Relaxed crystal structures

BaAuSeF (Cmme), relaxed in r2SCAN+rVV10:
{"group": "Cmme", "cell": {"a": 6.282, "b": 6.372, "c": 9.23}, "sites": [["Ba", "4g", 0, 0.25, 0.155], ["Au", "4d", 0, 0, 0.5], ["Se", "4g", 0, 0.25, 0.7029], ["F", "4a", 0.25, 0, 0]]}

BaAu2Se2 (I41/amd), relaxed in r2SCAN+rVV10:
{"group": "I4_1/amd", "origin": 2, "cell": {"a": 6.561, "c": 13.437}, "sites": [["Ba", "4a", 0, 0.75, 0.125], ["Au", "8d", 0, 0, 0.5], ["Se", "8e", 0, 0.25, 0.6332]]}

BaAu2Se2 (Pnma), relaxed in r2SCAN+rVV10:
{"group": "Pnma", "cell": {"a": 6.69, "b": 6.525, "c": 13.212}, "sites": [["Ba", "4c", 0.5829, 0.25, 0.6241], ["Au", "4b", 0, 0, 0.5], ["Au", "4c", 0.2224, 0.25, 0.2524], ["Se", "4c", 0.081, 0.25, 0.6297], ["Se", "4c", -0.0221, 0.25, 0.1172]]}

BaAu2Se2 (P41212), relaxed in r2SCAN+rVV10:
{"group": "P4_12_12", "cell": {"a": 6.626, "c": 13.112}, "sites": [["Ba", "4a", 0.3187, 0.3187, 0], ["Au", "8b", 0.5271, 0.7533, 0.876], ["Se", "8b", 0.2733, 0.8172, 0.0058]]}

BaAu2Se2 (Fmmm), relaxed in r2SCAN+rVV10:
{"group": "Fmmm", "cell": {"a": 6.103, "b": 5.912, "c": 14.456}, "sites": [["Ba", "4a", 0, 0, 0], ["Au", "8c", 0, 0.25, 0.25], ["Se", "8i", 0, 0, 0.3877]]}

BaAu2Se2 (C2), relaxed in r2SCAN+rVV10:
{"group": "C2", "cell": {"a": 4.547, "b": 13.294, "c": 4.71, "beta": 87.27}, "sites": [["Ba", "2b", 0, 0.716, 0.5], ["Au", "4c", 0.2307, 0.0038, 0.2165], ["Se", "2a", 0, 0.1534, 0], ["Se", "2b", 0, 0.3857, 0.5]]}

Ba3Au4Se4F2 (Fmmm), relaxed in r2SCAN+rVV10:
{"group": "Fmmm", "cell": {"a": 6.196, "b": 6.17, "c": 33.188}, "sites": [["Ba", "4a", 0, 0, 0], ["Ba", "8i", 0, 0, 0.2948], ["Au", "16m", 0, 0.2539, 0.1068], ["Se", "8i", 0, 0, 0.4518], ["Se", "8i", 0, 0, 0.1641], ["F", "8f", 0.25, 0.25, 0.25]]}

Ba3Au4Se4F2 (I-42m), relaxed in r2SCAN+rVV10:
{"group": "I-42m", "cell": {"a": 4.379, "c": 33.051}, "sites": [["Ba", "2a", 0, 0, 0], ["Ba", "4e", 0, 0, 0.2949], ["Au", "8i", 0.2515, 0.2515, 0.1063], ["Se", "4e", 0, 0, 0.4519], ["Se", "4e", 0, 0, 0.1641], ["F", "4d", 0, 0.5, 0.25]]}

BaAu2Se2 (C2/c), relaxed in r2SCAN+rVV10:
{"group": "C2/c", "cell": {"a": 9.279, "b": 9.357, "c": 7.818, "beta": 121.75}, "sites": [["Ba", "4e", 0, 0.3491, 0.25], ["Au", "4a", 0, 0, 0], ["Au", "4c", 0.25, 0.25, 0], ["Se", "8f", 0.2629, 0.1055, 0.2652]]}

BaAu2Se2 (P41212), relaxed in r2SCAN:
{"group": "P4_12_12", "cell": {"a": 6.703, "c": 13.247}, "sites": [["Ba", "4a", 0.3103, 0.3103, 0], ["Au", "8b", 0.5232, 0.7511, 0.876], ["Se", "8b", 0.2704, 0.8082, 0.0044]]}
